Relaxed surfaces of SnHfO4 (Pmma)

Miller indices refer to the conventional cell with roughly a = 6.8 Å, b = 3.2 Å, c = 27.2 Å. A slab's termination, or an adsorbate's site, needn't be the most stable one. Unless it was free, the lattice is the bulk crystal's, which may come from another functional.

A (001) slab (8 Hf, 32 O and 8 Sn atoms), relaxed in r2SCAN:
48
Lattice="3.2102 0 0 0 6.7917 0 0 0 41.3923" pbc="T T F"
O 0 5.094 7.437
Sn 1.605 5.094 8.598
O 1.605 0.441 8.653
O 1.605 2.955 8.653
Sn 0 1.698 8.916
O 0 5.094 10.05
O 0 1.698 10.907
Sn 0 5.094 12.082
Sn 1.605 1.698 12.24
O 1.605 3.76 12.157
O 1.605 6.428 12.157
O 0 1.698 13.522
O 0 5.094 14.172
Hf 1.605 5.094 15.494
O 1.605 0.377 15.579
Hf 0 1.698 15.626
O 1.605 3.019 15.579
O 0 5.094 16.849
O 0 1.698 17.691
Hf 0 5.094 18.927
Hf 1.605 1.698 19.037
O 1.605 3.769 18.966
O 1.605 6.418 18.966
O 0 1.698 20.362
O 0 5.094 21.03
O 1.605 0.374 22.426
O 1.605 3.022 22.426
Hf 1.605 5.094 22.356
Hf 0 1.698 22.465
O 0 5.094 23.701
O 0 1.698 24.544
O 1.605 3.773 25.814
Hf 0 5.094 25.766
O 1.605 6.415 25.814
Hf 1.605 1.698 25.899
O 0 1.698 27.22
O 0 5.094 27.87
O 1.605 0.364 29.235
O 1.605 3.032 29.235
Sn 1.605 5.094 29.152
Sn 0 1.698 29.31
O 0 5.094 30.485
O 0 1.698 31.342
Sn 0 5.094 32.476
O 1.605 3.837 32.74
O 1.605 6.351 32.74
Sn 1.605 1.698 32.794
O 0 1.698 33.955

A (201) slab (32 Hf, 128 O and 32 Sn atoms), relaxed in r2SCAN:
192
Lattice="3.2102 0 0 0 54.7394 0 0 0 31.5102" pbc="T T F"
O 1.605 1.709 7.649
O 1.605 49.423 8.316
O 1.605 18.539 8.591
Sn 0 1.471 8.811
O 0 54.122 8.94
O 1.605 42.578 9.023
O 0 23.323 9.318
O 0 51.64 9.343
O 1.605 11.738 9.466
Sn 0 49.479 9.477
Sn 1.605 52.892 9.475
Hf 0 18.682 9.702
O 0 20.788 9.717
Sn 1.605 22.175 9.719
O 0 47.388 9.804
O 1.605 35.785 9.875
Hf 0 42.723 10.135
O 0 44.858 10.073
O 1.605 1.53 10.196
O 0 16.561 10.15
Hf 1.605 46.162 10.261
O 1.605 4.896 10.491
O 0 14.035 10.497
Hf 0 11.903 10.577
O 0 40.628 10.595
Hf 1.605 15.359 10.652
O 1.605 29.101 10.774
O 0 38.096 10.885
O 1.605 49.659 10.922
Hf 0 35.971 10.98
O 0 9.805 11.064
Hf 1.605 39.408 11.074
O 1.605 18.805 11.254
O 0 7.28 11.375
O 1.605 53.129 11.441
O 0 33.861 11.461
Sn 0 5.181 11.639
Hf 1.605 8.587 11.551
O 1.605 42.903 11.675
O 1.605 22.403 11.757
O 0 31.36 11.794
Sn 0 29.213 11.927
Sn 1.605 32.635 11.914
O 0 3.116 12.136
O 1.605 12.098 12.115
Sn 1.605 1.873 12.221
O 0 27.083 12.238
O 1.605 46.393 12.186
O 0 0.536 12.424
O 1.605 36.149 12.51
O 1.605 15.614 12.581
O 0 24.587 12.642
Sn 1.605 25.883 12.702
Sn 0 53.286 12.8
Sn 1.605 49.917 12.929
O 0 51.234 12.874
O 1.605 39.626 13
O 1.605 5.453 13.066
Sn 0 22.493 13.06
Hf 1.605 19.104 13.187
O 0 20.471 13.219
O 0 48.6 13.182
O 1.605 29.398 13.363
O 1.605 8.822 13.478
O 0 17.82 13.56
Hf 1.605 43.137 13.634
O 0 44.487 13.649
Hf 0 46.568 13.621
O 1.605 32.911 13.887
Hf 0 15.792 14.019
O 0 41.823 13.975
Hf 1.605 12.367 14.066
O 0 13.72 14.065
O 1.605 53.401 14.063
O 1.605 2.055 14.28
O 1.605 22.795 14.334
O 0 11.059 14.418
Hf 0 39.801 14.446
Hf 1.605 36.368 14.476
O 0 37.723 14.479
O 1.605 26.196 14.662
O 0 35.071 14.834
O 1.605 46.703 14.844
Hf 0 9.048 14.909
O 0 6.956 15.048
O 1.605 50.155 15.012
Sn 1.605 5.635 15.076
O 1.605 15.958 15.246
Sn 0 33.052 15.23
O 0 4.311 15.309
O 0 31.004 15.303
O 1.605 19.413 15.391
Sn 1.605 29.67 15.373
Sn 0 2.283 15.513
O 0 28.387 15.625
O 1.605 39.956 15.671
O 1.605 43.417 15.839
O 0 0.247 15.886
Sn 0 26.351 15.997
O 1.605 9.22 16.12
Sn 1.605 53.703 16.137
O 0 24.323 16.201
O 0 52.369 16.207
O 1.605 12.676 16.264
Sn 0 50.321 16.28
Sn 1.605 22.999 16.434
O 0 21.678 16.462
O 1.605 33.218 16.498
Hf 0 19.586 16.601
O 1.605 36.671 16.667
O 0 48.302 16.676
O 1.605 2.438 16.848
O 0 45.651 17.031
Hf 1.605 47.005 17.034
O 0 17.575 17.092
Hf 0 43.572 17.064
O 1.605 5.839 17.176
O 1.605 26.579 17.23
O 0 14.914 17.445
Hf 1.605 16.266 17.444
O 1.605 29.972 17.447
Hf 0 12.842 17.492
O 0 41.55 17.535
O 1.605 50.462 17.624
Hf 0 36.805 17.89
O 0 38.886 17.861
Hf 1.605 40.236 17.876
O 0 10.813 17.95
O 1.605 19.812 18.032
O 1.605 53.975 18.147
O 0 8.162 18.291
Hf 1.605 9.53 18.323
O 0 34.773 18.328
O 1.605 23.181 18.444
Sn 0 6.14 18.45
O 1.605 43.747 18.51
O 0 32.139 18.636
Sn 1.605 33.457 18.581
Sn 0 30.087 18.711
Sn 1.605 2.751 18.808
O 0 4.047 18.868
O 1.605 13.02 18.929
O 1.605 47.224 19
O 0 28.098 19.086
O 0 1.55 19.272
Sn 1.605 26.761 19.289
O 1.605 36.98 19.324
O 1.605 16.535 19.395
O 0 25.518 19.374
Sn 1.605 50.738 19.596
Sn 0 54.16 19.583
O 0 52.013 19.717
O 1.605 6.231 19.754
O 1.605 40.471 19.835
Sn 0 23.452 19.871
Hf 1.605 20.046 19.96
O 0 49.512 20.049
O 0 21.354 20.135
O 1.605 30.244 20.069
O 1.605 9.829 20.257
O 0 18.828 20.446
Hf 1.605 43.965 20.436
Hf 0 47.402 20.53
O 1.605 33.714 20.588
O 0 45.277 20.625
O 1.605 54.273 20.737
Hf 1.605 13.275 20.858
Hf 0 16.731 20.933
O 0 42.745 20.915
O 0 14.599 21.013
O 1.605 23.737 21.02
Hf 1.605 37.211 21.249
O 1.605 27.104 21.314
O 0 12.073 21.36
O 0 38.515 21.437
Hf 0 40.651 21.375
O 1.605 47.588 21.635
O 0 35.985 21.706
Sn 1.605 6.459 21.791
O 0 7.846 21.793
Hf 0 9.952 21.808
O 1.605 16.895 22.044
Sn 1.605 30.481 22.035
Sn 0 33.894 22.033
O 0 5.311 22.192
O 0 31.733 22.167
O 1.605 40.795 22.487
O 0 29.251 22.57
Sn 0 27.163 22.699
O 1.605 10.094 22.919
O 1.605 33.95 23.194
O 1.605 26.925 23.861

A (101) slab (16 Hf, 64 O and 16 Sn atoms), relaxed in r2SCAN:
96
Lattice="3.2102 0 0 0 27.9946 0 0 0 29.9388" pbc="T T F"
O 1.605 16.549 7.365
O 0 21.392 7.561
Sn 1.605 20.289 8.078
O 0 18.912 8.225
O 1.605 27.535 8.346
Hf 0 16.814 8.452
O 1.605 9.898 9.014
O 0 14.763 9.145
Sn 0 27.469 9.53
O 0 12.293 9.779
Hf 1.605 13.623 9.781
O 0 25.41 9.932
O 1.605 17.117 9.98
Hf 0 10.181 10.099
O 1.605 20.741 10.078
Sn 1.605 24.276 10.628
O 0 23.003 10.695
O 1.605 3.242 10.804
O 0 8.158 10.824
O 1.605 27.759 10.889
O 0 5.689 11.44
Sn 0 20.965 11.366
Hf 1.605 7 11.452
O 1.605 10.555 11.606
O 1.605 14.096 11.668
O 0 18.982 11.748
Sn 0 3.62 11.918
Hf 1.605 17.618 11.871
O 0 16.392 12.385
O 1.605 24.822 12.52
O 0 1.609 12.603
O 1.605 21.425 12.587
Sn 1.605 0.381 12.858
Hf 0 14.431 13.078
O 0 27.084 13.224
O 1.605 4.045 13.313
O 1.605 7.461 13.341
O 0 12.383 13.359
Hf 1.605 11.04 13.513
Sn 0 25.148 13.854
O 0 9.785 14.015
O 1.605 18.188 14.02
O 1.605 14.741 14.277
O 0 23.151 14.257
Hf 0 7.845 14.734
Sn 1.605 21.874 14.657
O 0 20.562 14.83
O 1.605 0.864 14.879
O 0 5.784 15.109
O 1.605 25.483 15.06
Hf 0 18.502 15.205
Sn 1.605 4.473 15.282
O 0 3.195 15.682
O 1.605 11.605 15.662
O 1.605 8.159 15.919
O 0 16.561 15.924
Sn 0 1.199 16.085
Hf 1.605 15.307 16.426
O 0 13.963 16.58
O 1.605 18.886 16.598
O 1.605 22.302 16.626
O 0 27.257 16.715
Hf 0 11.915 16.861
Sn 1.605 25.966 17.081
O 0 24.738 17.336
O 1.605 1.525 17.419
O 1.605 4.922 17.351
O 0 9.955 17.554
Sn 0 22.727 18.021
Hf 1.605 8.728 18.068
O 0 7.365 18.191
O 1.605 12.251 18.27
O 1.605 15.792 18.333
Hf 1.605 19.347 18.486
O 0 20.658 18.499
Sn 0 5.382 18.573
O 1.605 26.583 19.05
O 0 18.189 19.115
O 1.605 23.105 19.135
O 0 3.344 19.244
Sn 1.605 2.071 19.311
Hf 0 16.166 19.84
O 1.605 5.606 19.861
O 0 0.937 20.007
O 1.605 9.229 19.959
Hf 1.605 12.724 20.158
O 0 14.054 20.16
Sn 0 26.872 20.409
O 0 11.584 20.794
O 1.605 16.449 20.925
Hf 0 9.532 21.487
O 1.605 26.807 21.592
O 0 7.435 21.714
Sn 1.605 6.058 21.861
O 0 4.955 22.378
O 1.605 9.798 22.574
